Relaxed structures from a DFT study of HfCp2Cl2 adsorbed on bare Cu(111)

They can include metastable forms and reference structures, such as a clean host or a free molecule. Learned potentials proposed many of the starting structures, and made any amorphous part.

A slab (C10Cl2Cu64H10Hf), relaxed in r2SCAN+rVV10 with the first 32 atoms held:
87
Lattice="10.07 0 0 -5.035 8.7209 0 0 0 27" pbc="T T F"
Cu 0 1.454 5
Cu 2.518 1.454 5
Cu 5.035 1.454 5
Cu 7.553 1.454 5
Cu -1.259 3.634 5
Cu 1.259 3.634 5
Cu 3.776 3.634 5
Cu 6.294 3.634 5
Cu -2.518 5.814 5
Cu 0 5.814 5
Cu 2.518 5.814 5
Cu 5.035 5.814 5
Cu -3.776 7.994 5
Cu -1.259 7.994 5
Cu 1.259 7.994 5
Cu 3.776 7.994 5
Cu 1.259 0.727 7.056
Cu 3.776 0.727 7.056
Cu 6.294 0.727 7.056
Cu 8.811 0.727 7.056
Cu 0 2.907 7.056
Cu 2.518 2.907 7.056
Cu 5.035 2.907 7.056
Cu 7.553 2.907 7.056
Cu -1.259 5.087 7.056
Cu 1.259 5.087 7.056
Cu 3.776 5.087 7.056
Cu 6.294 5.087 7.056
Cu -2.518 7.267 7.056
Cu 0 7.267 7.056
Cu 2.518 7.267 7.056
Cu 5.035 7.267 7.056
Cu 2.48 0.02 9.099
Cu 4.999 0.019 9.095
Cu 7.516 0.019 9.091
Cu 10.031 0.019 9.093
Cu 1.222 2.199 9.094
Cu 3.738 2.201 9.099
Cu 6.256 2.197 9.089
Cu 8.774 2.199 9.088
Cu -0.036 4.379 9.088
Cu 2.48 4.382 9.095
Cu 4.995 4.383 9.093
Cu 7.516 4.395 9.116
Cu -1.31 6.558 9.117
Cu 1.224 6.563 9.088
Cu 3.74 6.563 9.093
Cu 6.266 6.556 9.124
Cu -0.048 1.48 11.13
Cu 2.469 1.485 11.135
Cu 4.988 1.478 11.13
Cu 7.507 1.474 11.114
Cu -1.294 3.644 11.111
Cu 6.236 3.646 11.098
Cu 1.215 3.654 11.123
Cu 3.724 3.658 11.13
Cu -0.03 5.836 11.095
Cu 2.471 5.84 11.129
Cu 4.969 5.835 11.121
Cu -3.832 8.04 11.118
Cu -1.299 8.034 11.12
Cu 1.214 8.019 11.127
Cu 3.726 8.022 11.127
Cu -2.561 5.831 11.231
H 0.264 5.495 13.467
H 5.778 3.61 13.637
H 8.005 2.111 13.662
Cl -2.7 6.089 13.695
H 0.421 2.973 14.335
C 7.464 2.46 14.533
C 6.28 3.237 14.521
C 0.246 5.182 14.504
C 0.315 3.85 14.959
Hf -1.965 4.631 15.544
C 0.112 6.034 15.625
H -0.01 7.106 15.594
C 7.788 2.189 15.886
C 5.896 3.48 15.852
H 8.619 1.593 16.226
H 5.063 4.084 16.174
C 0.239 3.878 16.381
C 6.832 2.833 16.702
C 0.131 5.228 16.784
H 0.292 3.025 17.039
Cl -2.859 6.025 17.276
H 6.82 2.848 17.781
H 0.026 5.577 17.799

A slab (C10Cl2Cu64H10Hf), relaxed in r2SCAN+rVV10 with the first 32 atoms held:
87
Lattice="10.07 0 0 -5.035 8.7209 0 0 0 27" pbc="T T F"
Cu 0 1.454 5
Cu 2.518 1.454 5
Cu 5.035 1.454 5
Cu 7.553 1.454 5
Cu -1.259 3.634 5
Cu 1.259 3.634 5
Cu 3.776 3.634 5
Cu 6.294 3.634 5
Cu -2.518 5.814 5
Cu 0 5.814 5
Cu 2.518 5.814 5
Cu 5.035 5.814 5
Cu -3.776 7.994 5
Cu -1.259 7.994 5
Cu 1.259 7.994 5
Cu 3.776 7.994 5
Cu 1.259 0.727 7.056
Cu 3.776 0.727 7.056
Cu 6.294 0.727 7.056
Cu 8.811 0.727 7.056
Cu 0 2.907 7.056
Cu 2.518 2.907 7.056
Cu 5.035 2.907 7.056
Cu 7.553 2.907 7.056
Cu -1.259 5.087 7.056
Cu 1.259 5.087 7.056
Cu 3.776 5.087 7.056
Cu 6.294 5.087 7.056
Cu -2.518 7.267 7.056
Cu 0 7.267 7.056
Cu 2.518 7.267 7.056
Cu 5.035 7.267 7.056
Cu 2.479 0.019 9.093
Cu 4.995 0.023 9.094
Cu 7.517 0.022 9.09
Cu 10.034 0.021 9.091
Cu 1.222 2.198 9.088
Cu 3.739 2.201 9.095
Cu 6.256 2.201 9.099
Cu 8.775 2.201 9.095
Cu -0.041 4.395 9.116
Cu 2.484 4.381 9.087
Cu 5 4.382 9.093
Cu 7.515 4.382 9.099
Cu -1.287 6.556 9.123
Cu 1.208 6.554 9.117
Cu 3.74 6.564 9.088
Cu 6.256 6.564 9.092
Cu -0.046 1.477 11.123
Cu 2.471 1.479 11.128
Cu 4.986 1.485 11.132
Cu 7.506 1.48 11.132
Cu -1.316 3.645 11.118
Cu 1.227 3.649 11.095
Cu 3.735 3.66 11.124
Cu 6.24 3.658 11.134
Cu -2.589 5.839 11.116
Cu 2.487 5.836 11.111
Cu 4.986 5.84 11.128
Cu -3.826 8.023 11.127
Cu -1.311 8.039 11.122
Cu 1.217 8.035 11.102
Cu 3.733 8.022 11.117
Cu -0.04 5.84 11.229
H 1.248 3.259 13.465
H 3.389 6.864 13.629
Cl -0.441 5.74 13.681
H 1.088 8.245 13.685
H 3.637 4.186 14.238
C 1.567 3.415 14.489
C 2.861 7.183 14.52
C 1.657 7.928 14.55
C 2.821 3.915 14.894
Hf 1.184 5.661 15.535
H -0.244 2.845 15.649
C 0.78 3.185 15.64
C 3.272 6.972 15.859
C 1.303 8.141 15.895
H 4.173 6.468 16.168
H 0.409 8.631 16.248
C 2.817 3.975 16.317
C 2.302 7.546 16.71
C 1.563 3.511 16.77
H 3.638 4.286 16.944
Cl -0.454 5.864 17.271
H 1.239 3.463 17.797
H 2.307 7.526 17.789

A slab (C10Cl2Cu64H10Hf), relaxed in r2SCAN+rVV10 with the first 32 atoms held:
87
Lattice="10.07 0 0 -5.035 8.7209 0 0 0 27" pbc="T T F"
Cu 0 1.454 5
Cu 2.518 1.454 5
Cu 5.035 1.454 5
Cu 7.553 1.454 5
Cu -1.259 3.634 5
Cu 1.259 3.634 5
Cu 3.776 3.634 5
Cu 6.294 3.634 5
Cu -2.518 5.814 5
Cu 0 5.814 5
Cu 2.518 5.814 5
Cu 5.035 5.814 5
Cu -3.776 7.994 5
Cu -1.259 7.994 5
Cu 1.259 7.994 5
Cu 3.776 7.994 5
Cu 1.259 0.727 7.056
Cu 3.776 0.727 7.056
Cu 6.294 0.727 7.056
Cu 8.811 0.727 7.056
Cu 0 2.907 7.056
Cu 2.518 2.907 7.056
Cu 5.035 2.907 7.056
Cu 7.553 2.907 7.056
Cu -1.259 5.087 7.056
Cu 1.259 5.087 7.056
Cu 3.776 5.087 7.056
Cu 6.294 5.087 7.056
Cu -2.518 7.267 7.056
Cu 0 7.267 7.056
Cu 2.518 7.267 7.056
Cu 5.035 7.267 7.056
Cu 2.487 0.014 9.097
Cu 4.999 0.013 9.106
Cu 7.516 0.021 9.097
Cu 10.03 0.032 9.093
Cu 1.213 2.205 9.1
Cu 3.741 2.199 9.086
Cu 6.265 2.199 9.094
Cu 8.778 2.212 9.119
Cu -0.048 4.391 9.139
Cu 2.481 4.38 9.082
Cu 4.998 4.384 9.082
Cu 7.531 4.367 9.113
Cu -1.284 6.561 9.115
Cu 1.208 6.556 9.113
Cu 3.74 6.563 9.077
Cu 6.265 6.558 9.088
Cu -0.026 1.46 11.139
Cu 2.477 1.484 11.116
Cu 4.981 1.496 11.12
Cu 7.482 1.47 11.116
Cu 1.235 3.674 11.115
Cu 3.736 3.659 11.117
Cu 6.221 3.662 11.097
Cu -2.588 5.827 11.118
Cu 2.5 5.833 11.094
Cu 4.981 5.839 11.116
Cu -3.828 8.016 11.114
Cu -1.328 8.042 11.135
Cu 1.231 8.029 11.119
Cu 3.734 8.005 11.112
Cu -1.3 3.686 11.233
Cu -0.052 5.813 11.233
Cl -1.201 2.396 13.341
Cl -0.118 7.101 13.335
H 1.979 3.089 13.416
H -3.327 6.373 13.395
H 6.406 3.76 13.83
H 2.349 5.706 13.796
C 1.642 3.66 14.274
Hf -0.661 4.75 14.251
C -2.976 5.822 14.26
C 6.903 4.45 14.498
C 1.848 5.035 14.481
C 0.923 3.15 15.385
C -2.257 6.365 15.357
H 0.61 2.126 15.517
H -1.957 7.394 15.466
C 7.525 4.124 15.729
C 1.237 5.394 15.708
H 1.212 6.384 16.136
H 7.563 3.144 16.179
C 0.695 4.212 16.278
C -2.013 5.324 16.271
H 0.206 4.129 17.234
H -1.52 5.433 17.222

A slab (C10Cl2Cu64H10Hf), relaxed in r2SCAN+rVV10 with the first 32 atoms held:
87
Lattice="10.07 0 0 -5.035 8.7209 0 0 0 27" pbc="T T F"
Cu 0 1.454 5
Cu 2.518 1.454 5
Cu 5.035 1.454 5
Cu 7.553 1.454 5
Cu -1.259 3.634 5
Cu 1.259 3.634 5
Cu 3.776 3.634 5
Cu 6.294 3.634 5
Cu -2.518 5.814 5
Cu 0 5.814 5
Cu 2.518 5.814 5
Cu 5.035 5.814 5
Cu -3.776 7.994 5
Cu -1.259 7.994 5
Cu 1.259 7.994 5
Cu 3.776 7.994 5
Cu 1.259 0.727 7.056
Cu 3.776 0.727 7.056
Cu 6.294 0.727 7.056
Cu 8.811 0.727 7.056
Cu 0 2.907 7.056
Cu 2.518 2.907 7.056
Cu 5.035 2.907 7.056
Cu 7.553 2.907 7.056
Cu -1.259 5.087 7.056
Cu 1.259 5.087 7.056
Cu 3.776 5.087 7.056
Cu 6.294 5.087 7.056
Cu -2.518 7.267 7.056
Cu 0 7.267 7.056
Cu 2.518 7.267 7.056
Cu 5.035 7.267 7.056
Cu 2.479 0.025 9.109
Cu 5 0.022 9.093
Cu 7.515 0.022 9.094
Cu 10.036 0.024 9.106
Cu 1.224 2.198 9.11
Cu 3.738 2.202 9.103
Cu 6.258 2.205 9.089
Cu 8.775 2.202 9.098
Cu -0.038 4.383 9.094
Cu 2.482 4.383 9.096
Cu 5.001 4.382 9.092
Cu 7.514 4.381 9.09
Cu -1.295 6.561 9.093
Cu 1.222 6.563 9.099
Cu 3.74 6.562 9.096
Cu 6.257 6.562 9.098
Cu -0.063 1.489 11.133
Cu 5 1.482 11.119
Cu 7.498 1.482 11.124
Cu -1.311 3.669 11.121
Cu 1.212 3.676 11.115
Cu 3.736 3.67 11.121
Cu 6.248 3.661 11.13
Cu -2.561 5.834 11.121
Cu -0.047 5.841 11.134
Cu 2.471 5.844 11.135
Cu 4.987 5.837 11.125
Cu -3.823 8.007 11.132
Cu -1.292 8.013 11.113
Cu 1.213 8.022 11.135
Cu 3.719 8.017 11.117
Cu 2.487 1.487 11.151
C 2.506 1.011 13.904
C 0.246 1.402 13.945
C 1.519 2.023 13.888
H 1.703 3.086 13.909
C -3.193 8.473 13.941
H 3.574 1.164 13.958
H -0.707 1.911 13.959
H -2.711 7.508 13.995
H 4.713 7.957 13.983
C -4.584 8.711 13.958
H 8.246 0.463 15.789
Hf 1.296 0.862 16.151
H 4.578 6.985 16.514
C 8.956 0.398 16.599
Cl 2.021 3.048 16.785
Cl -1.796 8.352 16.795
C 4.644 7.958 16.979
H -1.085 2.469 17.414
C -0.74 1.447 17.462
C -4.638 8.29 18.106
C 0.199 0.933 18.395
H -3.961 7.627 18.618
H 0.696 1.499 19.167

The free adsorbate (C10Cl2H10Hf), relaxed in r2SCAN+rVV10:
23
C10Cl2H10Hf
Hf -0.676 0.064 0.048
C 0.905 -1.66 0.884
C -0.378 -2.174 1.174
C -1.037 -2.427 -0.045
C -0.147 -2.104 -1.099
C 1.053 -1.635 -0.53
H 1.649 -1.367 1.609
H -0.802 -2.291 2.158
H -2.054 -2.768 -0.159
H -0.368 -2.168 -2.152
H 1.928 -1.311 -1.071
C 0.547 1.988 1.083
C 1.448 1.366 0.198
C 0.953 1.533 -1.122
C -0.233 2.3 -1.043
C -0.496 2.566 0.312
H 0.618 2.004 2.159
H 2.351 0.844 0.474
H 1.413 1.167 -2.027
H -0.86 2.576 -1.874
H -1.359 3.078 0.706
Cl -2.366 0.11 -1.65
Cl -2.088 0.311 1.967

A slab (C10Cl2Cu64H10Hf), relaxed in rev-vdW-DF2 with the first 32 atoms held:
87
Lattice="10.204 0 0 -5.102 8.8369 0 0 0 27.3591" pbc="T T F"
Cu 0 1.473 5.066
Cu 2.551 1.473 5.066
Cu 5.102 1.473 5.066
Cu 7.653 1.473 5.066
Cu -1.276 3.682 5.066
Cu 1.276 3.682 5.066
Cu 3.826 3.682 5.066
Cu 6.378 3.682 5.066
Cu -2.551 5.891 5.066
Cu 0 5.891 5.066
Cu 2.551 5.891 5.066
Cu 5.102 5.891 5.066
Cu -3.826 8.1 5.066
Cu -1.276 8.1 5.066
Cu 1.276 8.1 5.066
Cu 3.826 8.1 5.066
Cu 1.276 0.737 7.15
Cu 3.826 0.737 7.15
Cu 6.378 0.737 7.15
Cu 8.928 0.737 7.15
Cu 0 2.946 7.15
Cu 2.551 2.946 7.15
Cu 5.102 2.946 7.15
Cu 7.653 2.946 7.15
Cu -1.276 5.155 7.15
Cu 1.276 5.155 7.15
Cu 3.826 5.155 7.15
Cu 6.378 5.155 7.15
Cu -2.551 7.364 7.15
Cu 0 7.364 7.15
Cu 2.552 7.364 7.15
Cu 5.102 7.364 7.15
Cu 2.516 0.018 9.212
Cu 5.065 0.021 9.211
Cu 7.622 0.022 9.207
Cu 10.172 0.021 9.211
Cu 1.242 2.226 9.207
Cu 3.791 2.229 9.213
Cu 6.343 2.23 9.217
Cu 8.897 2.229 9.214
Cu 2.52 4.438 9.206
Cu 5.07 4.439 9.213
Cu 7.619 4.439 9.218
Cu -0.038 4.452 9.234
Cu -1.3 6.642 9.24
Cu 1.23 6.64 9.232
Cu 3.795 6.649 9.207
Cu 6.343 6.65 9.212
Cu 1.245 3.694 11.244
Cu 1.24 8.139 11.244
Cu -0.039 1.496 11.277
Cu 2.509 1.497 11.279
Cu 5.059 1.502 11.278
Cu 7.613 1.498 11.278
Cu -1.324 3.695 11.269
Cu 3.79 3.706 11.271
Cu 6.331 3.706 11.284
Cu -2.612 5.914 11.266
Cu 2.527 5.915 11.258
Cu 5.059 5.917 11.281
Cu -3.87 8.127 11.278
Cu -1.322 8.142 11.269
Cu 3.79 8.126 11.264
Cu -0.031 5.918 11.371
H 1.831 3.763 13.674
Cl -0.342 5.904 13.906
H 3.357 7.472 13.922
H 0.901 8.582 13.862
C 2.024 3.918 14.736
H 4 4.956 14.709
C 2.761 7.752 14.792
C 1.473 8.352 14.76
C 3.161 4.559 15.278
H 0.194 3.067 15.703
C 1.166 3.543 15.804
Hf 1.241 6.059 15.791
C 1.046 8.556 16.091
C 3.146 7.622 16.156
H 5.185 0.116 16.4
H 4.093 7.228 16.514
C 3.011 4.577 16.699
C 1.789 3.93 17.016
C 2.081 8.103 16.959
H 3.724 4.976 17.415
Cl -0.429 6.085 17.517
H 1.378 3.802 18.012
H 2.049 8.111 18.045

A slab (C10Cl2Cu64H10Hf), relaxed in vdW-DF2 with the first 32 atoms held:
87
Lattice="10.6168 0 0 -5.3084 9.1944 0 0 0 28.4661" pbc="T T F"
Cu 0 1.533 5.271
Cu 2.655 1.533 5.271
Cu 5.308 1.533 5.271
Cu 7.963 1.533 5.271
Cu -1.327 3.831 5.271
Cu 1.327 3.831 5.271
Cu 3.981 3.831 5.271
Cu 6.636 3.831 5.271
Cu -2.655 6.13 5.271
Cu 0 6.13 5.271
Cu 2.655 6.13 5.271
Cu 5.308 6.13 5.271
Cu -3.981 8.428 5.271
Cu -1.327 8.428 5.271
Cu 1.327 8.428 5.271
Cu 3.981 8.428 5.271
Cu 1.327 0.766 7.439
Cu 3.981 0.766 7.439
Cu 6.636 0.766 7.439
Cu 9.289 0.766 7.439
Cu 0 3.065 7.439
Cu 2.655 3.065 7.439
Cu 5.308 3.065 7.439
Cu 7.963 3.065 7.439
Cu -1.327 5.363 7.439
Cu 1.327 5.363 7.439
Cu 3.981 5.363 7.439
Cu 6.636 5.363 7.439
Cu -2.655 7.662 7.439
Cu 0 7.662 7.439
Cu 2.655 7.662 7.439
Cu 5.308 7.662 7.439
Cu 2.628 0.013 9.586
Cu 5.282 0.016 9.582
Cu 7.943 0.017 9.58
Cu 10.596 0.015 9.585
Cu 1.304 2.309 9.581
Cu 3.957 2.313 9.587
Cu 6.612 2.314 9.59
Cu 9.268 2.313 9.587
Cu -0.027 4.62 9.599
Cu 2.633 4.61 9.579
Cu 5.287 4.612 9.587
Cu 7.939 4.611 9.59
Cu -1.346 6.907 9.604
Cu 1.296 6.905 9.594
Cu 3.961 6.911 9.579
Cu 6.612 6.912 9.586
Cu -0.022 1.545 11.746
Cu 2.63 1.548 11.745
Cu 7.941 1.547 11.742
Cu 5.283 1.55 11.744
Cu -1.355 3.839 11.738
Cu 1.31 3.838 11.715
Cu 3.962 3.846 11.738
Cu 6.609 3.845 11.749
Cu -2.692 6.143 11.735
Cu 2.642 6.144 11.72
Cu 5.282 6.145 11.749
Cu -4.007 8.443 11.747
Cu 3.961 8.442 11.733
Cu -1.356 8.455 11.735
Cu 1.307 8.453 11.709
Cu -0.019 6.146 11.791
H 1.872 4.036 14.396
H 3.547 7.875 14.623
H 1.07 8.923 14.56
Cl -0.312 6.233 14.813
H 4.124 5.273 15.179
C 2.181 4.202 15.416
C 1.652 8.732 15.447
C 2.953 8.154 15.481
C 3.361 4.873 15.829
H 0.503 3.308 16.591
C 1.457 3.81 16.579
Hf 1.439 6.397 16.558
C 3.356 8.071 16.85
C 1.235 8.968 16.782
H 5.589 0.169 17.088
H 4.308 7.713 17.207
C 3.375 4.887 17.262
C 2.207 4.216 17.717
C 2.293 8.564 17.651
H 4.155 5.292 17.886
Cl -0.058 6.386 18.486
H 1.921 4.075 18.745
H 2.278 8.614 18.728
